Relaxed structures from a DFT study of these cases:
- perovskite CaTiO3 with 1 La for Ca and 1 Al for Ti in 8 formula units; one quasi-random cell, stress-free
- perovskite LaAlO3; stress-free

They can include metastable forms, forms that only their symmetry keeps from distorting, and reference structures, such as a clean host or a free molecule. Many lattices were held, and may come from another functional. Learned potentials proposed many of the starting structures, and made any amorphous part.

A crystal, started in the perovskite structure (1 Al, 7 Ca, 1 La, 24 O and 7 Ti atoms), loosely relaxed in PBEsol with the lattice free:
40
Lattice="7.6159 0.0532 0.0026 0.0532 7.6186 -0.0021 0.0026 -0.0021 7.602" pbc="T T T"
Ca 0.196 0.142 0.012
Ca 3.971 0.128 0.021
Ca 0.237 3.962 0.042
Ca 3.909 4.063 0.027
O 6.012 0.058 1.568
O 0.019 2.175 1.572
O 3.863 6.004 1.603
O 2.231 3.83 1.664
Ti 1.957 1.95 1.866
Ti 5.722 1.969 1.852
Al 1.974 5.715 1.878
Ti 5.738 5.742 1.871
O 1.724 7.612 2.08
O 3.838 1.65 2.23
O 5.465 3.855 2.218
O 0.063 5.452 2.166
O 6.107 1.751 3.793
O 1.637 2.169 3.795
Ca 3.676 3.682 3.768
Ca 7.474 3.762 3.766
O 2.26 5.588 3.779
O 5.571 6.151 3.789
Ca 3.685 7.496 3.751
La 7.649 7.515 3.753
O 3.843 1.612 5.352
O 5.436 3.869 5.352
O 0.057 5.42 5.388
O 1.621 0.017 5.497
Ti 1.916 1.948 5.706
Ti 5.698 1.927 5.7
Ti 1.984 5.712 5.712
Ti 5.751 5.71 5.699
O 2.31 3.817 5.923
O 6.068 0.066 6.006
O 0.036 2.237 6.017
O 3.883 6.07 5.985
O 2.195 1.627 7.588
O 5.319 2.2 7.592
O 5.973 5.371 7.582
O 1.658 5.863 7.598

A crystal, started in the perovskite structure (1 Al, 7 Ca, 1 La, 24 O and 7 Ti atoms), loosely relaxed in PBEsol with the lattice free:
40
Lattice="7.598 0.0021 0.002 0.0021 7.6177 -0.0488 0.002 -0.0488 7.6228" pbc="T T T"
O 2.271 1.634 0.009
O 5.338 1.584 0.022
O 1.642 5.962 -0.022
O 5.962 6.018 -0.026
Ca 3.768 3.625 0.147
Ca 3.744 7.44 0.16
O 1.639 3.785 1.623
O 5.97 3.771 1.573
O 3.783 5.474 1.576
O 7.595 1.531 1.661
Ti 1.911 1.902 1.877
Ti 5.668 1.88 1.865
Al 1.908 5.675 1.863
Ti 5.651 5.66 1.855
O 0.011 5.849 2.131
O 2.165 7.58 2.139
O 3.808 2.223 2.192
O 5.43 7.589 2.209
Ca 0.033 3.923 3.575
La 0.024 0.04 3.69
O 1.552 2.13 3.829
O 6.073 2.161 3.834
O 2.134 5.446 3.775
O 5.447 5.387 3.793
Ca 3.754 7.39 3.853
Ca 3.752 3.713 3.957
O 3.811 1.658 5.308
O 1.609 -0.023 5.506
O 6.008 -0.027 5.477
O 7.595 5.342 5.474
Ti 1.877 1.893 5.737
Ti 5.659 1.867 5.697
Ti 5.671 5.636 5.711
Ti 1.908 5.654 5.714
O 3.806 6.052 5.87
O 2.244 3.769 5.981
O 5.373 3.774 6.035
O 0.015 2.09 6.14
Ca 0.012 0.023 7.468
Ca 0.027 3.98 7.542

A crystal, started in the perovskite structure (1 Al, 7 Ca, 1 La, 24 O and 7 Ti atoms), relaxed in PBEsol with the lattice free:
40
Lattice="7.608 -0.0456 0.0015 -0.0456 7.6224 -0.0017 0.0015 -0.0017 7.602" pbc="T T T"
O 5.942 2.27 0
Ca 3.854 3.61 0.021
Ca 0.169 3.768 0.045
O 2.041 5.948 0.012
Ca 0.117 7.43 0.037
Ca 3.877 7.421 0.033
O 3.792 1.612 1.534
O 5.935 7.58 1.582
O 2.141 3.81 1.677
O 7.561 5.411 1.664
Ti 1.911 1.929 1.88
Ti 5.678 1.888 1.868
Al 1.86 5.699 1.894
Ti 5.632 5.659 1.879
O 1.602 7.605 2.089
O 5.378 3.754 2.233
O 3.744 5.961 2.159
O 7.582 2.115 2.258
Ca 3.615 0.03 3.758
La 7.549 0.057 3.775
O 5.443 1.447 3.804
O 2.26 2.021 3.806
Ca 7.419 3.927 3.777
Ca 3.596 4.011 3.761
O 1.625 5.478 3.791
O 5.941 5.889 3.809
O 7.585 2.14 5.336
O 5.329 3.75 5.37
O 3.757 6.019 5.431
O 1.589 -0.009 5.516
Ti 1.914 1.911 5.723
Ti 5.67 1.911 5.694
Ti 1.88 5.692 5.727
Ti 5.655 5.687 5.731
O 2.208 3.788 5.935
O 7.549 5.332 5.952
O 5.987 7.558 6.021
O 3.788 1.559 6.071
O 1.477 1.758 7.599
O 5.309 5.403 7.598

A crystal, started in the perovskite structure (1 Al, 7 Ca, 1 La, 24 O and 7 Ti atoms), relaxed in r2SCAN+rVV10 with the lattice free:
40
Lattice="7.6163 -0.035 0.002 -0.035 7.626 -0.0016 0.002 -0.0016 7.6154" pbc="T T T"
O 5.951 2.278 0
Ca 3.851 3.634 0.024
Ca 0.159 3.783 0.048
O 2.045 5.924 0.015
Ca 0.12 7.444 0.038
Ca 3.872 7.433 0.034
O 3.798 1.629 1.542
O 5.94 7.595 1.585
O 2.139 3.817 1.699
O 7.581 5.437 1.687
Ti 1.913 1.933 1.884
Ti 5.683 1.893 1.874
Al 1.873 5.702 1.897
Ti 5.643 5.667 1.884
O 3.754 5.958 2.142
O 1.628 7.605 2.072
O 5.398 3.767 2.231
O 7.594 2.121 2.251
Ca 3.633 0.023 3.762
La 7.569 0.051 3.781
O 5.45 1.471 3.809
O 2.258 2.012 3.812
Ca 7.448 3.933 3.781
Ca 3.612 3.999 3.767
O 1.651 5.503 3.794
O 5.932 5.907 3.814
O 7.601 2.156 5.355
O 5.345 3.765 5.386
O 1.597 -0.007 5.546
O 3.771 6.03 5.46
Ti 1.912 1.914 5.733
Ti 5.677 1.906 5.715
Ti 1.892 5.693 5.74
Ti 5.664 5.683 5.74
O 2.218 3.794 5.926
O 7.567 5.353 5.944
O 6 7.577 6.03
O 3.796 1.572 6.076
O 1.493 1.773 7.612
O 5.347 5.411 7.611

A crystal, started in the perovskite structure (1 Al, 7 Ca, 1 La, 24 O and 7 Ti atoms), relaxed in LDA with the lattice free:
40
Lattice="7.5374 -0.0499 0.002 -0.0499 7.5489 -0.0015 0.002 -0.0015 7.5296" pbc="T T T"
Ca 3.825 3.554 0.022
Ca 0.177 3.731 0.047
O 2.021 5.895 0.014
Ca 0.116 7.344 0.035
Ca 3.844 7.336 0.029
O 3.758 1.588 1.504
O 7.488 5.351 1.645
O 5.883 7.506 1.554
O 2.13 3.775 1.653
Ti 1.89 1.909 1.862
Ti 5.621 1.859 1.86
Al 1.841 5.642 1.876
Ti 5.571 5.597 1.863
O 3.703 5.912 2.145
O 1.583 7.531 2.069
O 7.514 2.101 2.242
O 5.315 3.717 2.219
Ca 3.574 0.035 3.723
La 7.478 0.048 3.741
Ca 7.33 3.886 3.741
Ca 3.552 3.974 3.726
O 5.388 1.429 3.764
O 2.253 2.004 3.768
O 1.6 5.419 3.754
O 5.88 5.831 3.771
O 7.521 2.13 5.277
O 5.272 3.719 5.31
O 3.72 5.976 5.374
O 1.578 -0.006 5.464
Ti 1.887 1.893 5.668
Ti 5.619 1.859 5.662
Ti 1.859 5.633 5.674
Ti 5.587 5.596 5.673
O 2.201 3.755 5.886
O 7.476 5.279 5.902
O 3.756 1.542 6.024
O 5.935 7.495 5.972
O 1.45 1.739 7.525
O 5.896 2.265 7.528
O 5.243 5.346 7.525

A crystal, started in the perovskite structure (LaAlO3), loosely relaxed in PBEsol with the lattice free:
{"group": "C2/c", "cell": {"a": 9.231, "b": 5.355, "c": 5.336, "beta": 125.05}, "sites": [["Al", "4d", 0.25, 0.25, 0.5], ["La", "4e", 0, 0.2501, 0.75], ["O", "4e", 0, 0.2121, 0.25], ["O", "8f", 0.231, 0.4827, 0.2137]]}

A crystal, started in the perovskite structure (LaAlO3), loosely relaxed in PBEsol with the lattice free:
{"group": "I4/mcm", "cell": {"a": 5.33, "c": 7.595}, "sites": [["Al", "4c", 0, 0, 0], ["La", "4b", 0, 0.5, 0.25], ["O", "4a", 0, 0, 0.25], ["O", "8h", 0.2186, 0.2814, 0.5]]}

A crystal, started in the perovskite structure (LaAlO3), relaxed in PBEsol with the lattice free:
{"group": "Imma", "cell": {"a": 5.34, "b": 7.54, "c": 5.363}, "sites": [["Al", "4b", 0, 0, 0.5], ["La", "4e", 0, 0.25, 0.9986], ["O", "4e", 0, 0.25, 0.4554], ["O", "8g", 0.25, 0.023, 0.75]]}

A crystal, started in the perovskite structure (LaAlO3), relaxed in r2SCAN+rVV10 with the lattice free:
{"group": "C2/m", "cell": {"a": 7.567, "b": 7.55, "c": 5.344, "beta": 134.93}, "sites": [["Al", "4f", 0.25, 0.25, 0.5], ["La", "4i", 0.2494, 0, 0.9994], ["O", "4g", 0, 0.2328, 0], ["O", "4h", 0, 0.2327, 0.5], ["O", "4i", 0.2161, 0.5, 0.4662]]}

A crystal, started in the perovskite structure (LaAlO3), relaxed in LDA with the lattice free:
{"group": "C2/m", "cell": {"a": 7.505, "b": 7.479, "c": 5.297, "beta": 134.88}, "sites": [["Al", "4f", 0.25, 0.25, 0.5], ["La", "4i", 0.249, 0, 0.999], ["O", "4g", 0, 0.2296, 0], ["O", "4h", 0, 0.2294, 0.5], ["O", "4i", 0.21, 0.5, 0.4601]]}
